Relaxed crystal structures

RbPbO2 (R-3m), relaxed in r2SCAN:
{"group": "R-3m", "cell": {"a": 3.627, "c": 19.191}, "sites": [["Rb", "3a", 0, 0, 0], ["Pb", "3b", 0, 0, 0.5], ["O", "6c", 0, 0, 0.2285]]}

KPb2O4 (P2/m), relaxed in r2SCAN:
{"group": "P2/m", "cell": {"a": 5.948, "b": 3.47, "c": 6.681, "beta": 106.91}, "sites": [["K", "1f", 0, 0.5, 0.5], ["Pb", "1a", 0, 0, 0], ["Pb", "1e", 0.5, 0.5, 0], ["O", "2n", 0.2089, 0.5, 0.1724], ["O", "2m", 0.7393, 0, 0.1764]]}

CsPb2O4 (P2/m), no spin, relaxed in r2SCAN:
{"group": "P2/m", "cell": {"a": 5.936, "b": 3.532, "c": 7.374, "beta": 105.56}, "sites": [["Cs", "1f", 0, 0.5, 0.5], ["Pb", "1a", 0, 0, 0], ["Pb", "1e", 0.5, 0.5, 0], ["O", "2n", 0.2069, 0.5, 0.1536], ["O", "2m", 0.7286, 0, 0.1548]]}

CsPb3O6 (Cm), relaxed in r2SCAN:
{"group": "Cm", "cell": {"a": 5.923, "b": 10.244, "c": 7.615, "beta": 105.9}, "sites": [["Cs", "2a", 0.3317, 0, 0.495], ["Pb", "2a", 0.5186, 0, 0.0136], ["Pb", "4b", 0.0086, 0.1671, -0.0119], ["O", "2a", 0.9051, 0, 0.1434], ["O", "4b", 0.8922, 0.3315, 0.1441], ["O", "2a", 0.1341, 0, 0.8491], ["O", "4b", 0.1227, 0.3374, 0.8497]]}

CsPb3O6 (C2/m), no spin, relaxed in r2SCAN:
{"group": "C2/m", "cell": {"a": 17.407, "b": 3.491, "c": 8.381, "beta": 124.51}, "sites": [["Cs", "2d", 0, 0.5, 0.5], ["Pb", "2a", 0, 0, 0], ["Pb", "4i", 0.3185, 0, -0.0501], ["O", "4i", 0.2785, 0, 0.1677], ["O", "4i", 0.5947, 0, 0.1666], ["O", "4i", 0.9198, 0, 0.1267]]}

RbPb3O6 (Cm), no spin, relaxed in r2SCAN:
{"group": "Cm", "cell": {"a": 5.916, "b": 10.223, "c": 7.234, "beta": 106.89}, "sites": [["Rb", "2a", 0.3317, 0, 0.495], ["Pb", "2a", 0.5246, 0, 0.0188], ["Pb", "4b", 0.0113, 0.1671, -0.0149], ["O", "2a", 0.9152, 0, 0.1518], ["O", "4b", 0.8981, 0.3314, 0.1527], ["O", "2a", 0.1364, 0, 0.8396], ["O", "4b", 0.1213, 0.3388, 0.8409]]}
